Relaxed point defects in TaMo5 (C2/m)

Each is one defect in a periodic cell, named by the atoms that it adds and removes. Nearby atoms may have rearranged, and its site needn't be the most stable one. Unless it was free, the lattice is the bulk crystal's, which may come from another functional.

Cu in place of one Ta atom (CuMo45Ta8), relaxed in r2SCAN:
54
Lattice="0 -9.5173 0 8.0274 0 6.0259 -7.0232 4.7587 6.0201" pbc="T T T"
Ta 0 -6.376 0
Ta 0 -3.141 0
Cu 0 0 0
Mo 1.018 -7.936 2.033
Mo 1.02 -4.759 2.024
Mo 1.018 -1.582 2.033
Mo 4.014 -7.931 3.013
Mo -1.004 -6.35 3.005
Mo 4.014 -4.759 3.013
Mo -1.004 -3.168 3.005
Mo 4.014 -1.587 3.013
Mo -0.979 0 2.96
Mo 1.996 -6.343 3.996
Mo -3.029 -4.759 3.986
Mo 1.996 -3.174 3.996
Mo -3.019 -1.583 3.986
Mo 2.004 0 3.992
Mo -3.019 1.583 3.986
Mo 5.044 -6.347 5.011
Mo 0.019 -4.759 4.999
Mo -4.994 -3.179 5.005
Mo 5.044 -3.171 5.011
Mo 0.023 -1.584 4.997
Mo -4.994 0 5.005
Mo 5.083 0 5.027
Mo 0.023 1.584 4.997
Mo -4.994 3.179 5.005
Ta 3.013 -7.93 6.025
Ta 3.004 -4.759 6.035
Ta -2.009 -3.172 6.021
Ta 3.013 -1.587 6.025
Ta -2 0 6.011
Ta -2.009 3.172 6.021
Mo 5.998 -7.937 7.041
Mo 0.981 -6.343 7.049
Mo -4.079 -4.759 7.019
Mo 5.998 -4.759 7.041
Mo 0.981 -3.174 7.049
Mo -4.04 -1.588 7.035
Mo 5.998 -1.58 7.041
Mo 0.985 0 7.047
Mo -4.04 1.588 7.035
Mo -0.991 -1.585 8.05
Mo -0.991 1.585 8.05
Mo 4.023 -6.342 8.06
Mo -0.999 -4.759 8.054
Mo 4.023 -3.175 8.06
Mo 4.033 0 8.06
Mo 2.008 -1.591 9.041
Mo 2.008 1.591 9.041
Mo 1.984 -4.759 9.086
Mo -0.014 -3.177 10.013
Mo -0.016 0 10.022
Mo -0.014 3.177 10.013

Cu in place of one Mo atom (CuMo44Ta9), relaxed in r2SCAN:
54
Lattice="0 -9.5173 0 8.0274 0 6.0259 -7.0232 4.7587 6.0201" pbc="T T T"
Ta -0.002 -6.348 0.003
Ta -0.002 -3.169 0.003
Ta -0.018 0 0.047
Mo 1.035 -7.914 2.033
Mo 1.02 -4.759 2.034
Mo 1.035 -1.603 2.033
Mo -1.003 -6.377 3.011
Mo -1.003 -3.14 3.011
Cu -1.003 0 3.011
Mo 1.99 -6.344 3.992
Mo -3.027 -4.759 3.988
Mo 1.99 -3.173 3.992
Mo -3.041 -1.603 3.989
Mo 1.95 0 3.983
Mo -3.041 1.603 3.989
Mo 5.036 -6.341 4.999
Mo 0.026 -4.759 5.002
Mo -5 -3.179 5.003
Mo 5.036 -3.176 4.999
Mo 0.038 -1.597 5.01
Mo -4.995 0 5.003
Mo 5.028 0 5
Mo 0.038 1.597 5.01
Mo -5 3.179 5.003
Ta 3.011 -4.759 6.024
Ta -2.005 -3.169 6.019
Ta 3.011 -1.584 6.024
Ta -1.988 0 5.975
Ta 3.011 1.584 6.024
Ta -2.005 3.169 6.019
Mo 5.983 -7.92 7.037
Mo 0.985 -6.341 7.049
Mo -4.035 -4.759 7.039
Mo 5.995 -4.759 7.046
Mo 0.985 -3.176 7.049
Mo -4.03 -1.58 7.039
Mo 5.983 -1.597 7.037
Mo 0.993 0 7.048
Mo -4.03 1.58 7.039
Mo -0.992 -1.583 8.047
Mo -0.992 1.583 8.047
Mo 4.031 -6.344 8.056
Mo -0.986 -4.759 8.052
Mo 4.031 -3.173 8.056
Mo 4.071 0 8.064
Mo -3.003 -3.172 9.035
Mo 2.001 -1.587 9.033
Mo -3.006 0 9.016
Mo 2.001 1.587 9.033
Mo -3.003 3.172 9.035
Mo 2.004 -4.759 9.052
Mo -0.01 -3.175 10.021
Mo -0.016 0 10.016
Mo -0.01 3.175 10.021
